Relaxed structures from a DFT study of the bcc W(110) / 7 atomic planes of bcc Ta(110) / bcc W(110) junction

They can include metastable forms and reference structures, such as a clean host or a free molecule. Learned potentials proposed many of the starting structures, and made any amorphous part.

The stack (Ta28W40), relaxed in r2SCAN under constraints:
68
Lattice="5.5673 0 0 -1.8558 5.2489 0 0 0 50" pbc="T T F"
W 0.928 1.312 6.5
W 3.712 1.312 6.5
W 0 3.937 6.5
W 2.784 3.937 6.5
W 0 0 8.715
W 2.784 0 8.715
W -0.928 2.624 8.715
W 1.856 2.624 8.715
W 0.928 1.312 10.934
W 3.711 1.312 10.934
W 0 3.937 10.934
W 2.783 3.937 10.934
W 0 0 13.141
W 2.784 0 13.141
W -0.928 2.625 13.141
W 1.856 2.625 13.141
W 0.928 1.312 15.338
W 3.711 1.312 15.338
W 0 3.937 15.338
W 2.784 3.937 15.338
Ta 0 0 17.619
Ta 2.783 0 17.619
Ta -0.928 2.625 17.618
Ta 1.856 2.625 17.618
Ta 0.928 1.312 20.026
Ta 3.711 1.312 20.026
Ta 0 3.937 20.026
Ta 2.784 3.937 20.026
Ta 0 0 22.434
Ta 2.784 0 22.434
Ta -0.928 2.624 22.434
Ta 1.856 2.624 22.434
Ta 0.928 1.312 24.843
Ta 3.712 1.312 24.843
Ta 0 3.937 24.843
Ta 2.784 3.937 24.843
Ta 0 0 27.251
Ta 2.784 0 27.251
Ta -0.928 2.624 27.251
Ta 1.856 2.624 27.251
Ta 0.928 1.312 29.659
Ta 3.712 1.312 29.659
Ta 0 3.937 29.659
Ta 2.784 3.937 29.659
Ta 0 0 32.066
Ta 2.784 0 32.066
Ta -0.928 2.624 32.066
Ta 1.856 2.624 32.066
W 0.928 1.312 34.346
W 3.712 1.312 34.346
W 0 3.937 34.346
W 2.784 3.937 34.346
W 0 0 36.544
W 2.784 0 36.543
W -0.928 2.624 36.543
W 1.856 2.624 36.543
W 0.928 1.312 38.751
W 3.712 1.312 38.751
W 0 3.937 38.751
W 2.784 3.937 38.751
W 0 0 40.97
W 2.784 0 40.97
W -0.928 2.624 40.97
W 1.856 2.624 40.97
W 0.928 1.312 43.185
W 3.712 1.312 43.185
W 0 3.937 43.185
W 2.784 3.937 43.185

One of the parted halves (Ta28W20), relaxed in r2SCAN with the first 8 atoms held:
48
Lattice="5.5673 0 0 -1.8558 5.2489 0 0 0 50" pbc="T T F"
W 0.928 1.312 6.5
W 3.712 1.312 6.5
W 0 3.937 6.5
W 2.784 3.937 6.5
W 0 0 8.715
W 2.784 0 8.715
W -0.928 2.624 8.715
W 1.856 2.624 8.715
W 0.928 1.312 10.935
W 3.711 1.312 10.935
W 0 3.937 10.935
W 2.783 3.937 10.935
W 0 0 13.142
W 2.783 0 13.142
W -0.928 2.624 13.142
W 1.855 2.624 13.142
W 0.927 1.312 15.34
W 3.711 1.312 15.34
W -0.001 3.937 15.34
W 2.783 3.936 15.339
Ta 2.782 0 17.621
Ta 5.566 0 17.621
Ta 1.855 2.624 17.621
Ta 4.638 2.624 17.621
Ta 0.926 1.312 20.025
Ta 3.71 1.312 20.025
Ta -0.002 3.937 20.025
Ta 2.782 3.937 20.026
Ta 2.78 0 22.433
Ta 5.563 0 22.433
Ta 1.853 2.625 22.433
Ta 4.636 2.625 22.433
Ta 0.923 1.313 24.845
Ta 3.707 1.312 24.846
Ta -0.005 3.937 24.845
Ta 2.779 3.937 24.845
Ta 2.778 0.001 27.259
Ta 5.561 0 27.258
Ta 1.85 2.625 27.259
Ta 4.634 2.625 27.259
Ta 0.922 1.313 29.65
Ta 3.705 1.313 29.65
Ta -0.007 3.937 29.65
Ta 2.777 3.937 29.65
Ta 2.776 0.001 31.98
Ta 5.56 0 31.98
Ta 1.849 2.625 31.98
Ta 4.632 2.625 31.98

One of the parted halves (W20), relaxed in r2SCAN with the first 8 atoms held:
20
Lattice="5.5673 0 0 -1.8558 5.2489 0 0 0 50" pbc="T T F"
W 0 0 40.97
W 2.784 0 40.97
W -0.928 2.624 40.97
W 1.856 2.624 40.97
W 0.928 1.312 43.185
W 3.712 1.312 43.185
W 0 3.937 43.185
W 2.784 3.937 43.185
W 0.928 1.314 34.408
W 3.712 1.314 34.408
W 0.001 3.939 34.408
W 2.784 3.939 34.408
W 0.001 0.001 36.531
W 2.784 0.002 36.531
W -0.927 2.626 36.531
W 1.856 2.626 36.531
W 0.928 1.313 38.754
W 3.712 1.313 38.755
W 0.001 3.938 38.754
W 2.784 3.937 38.754
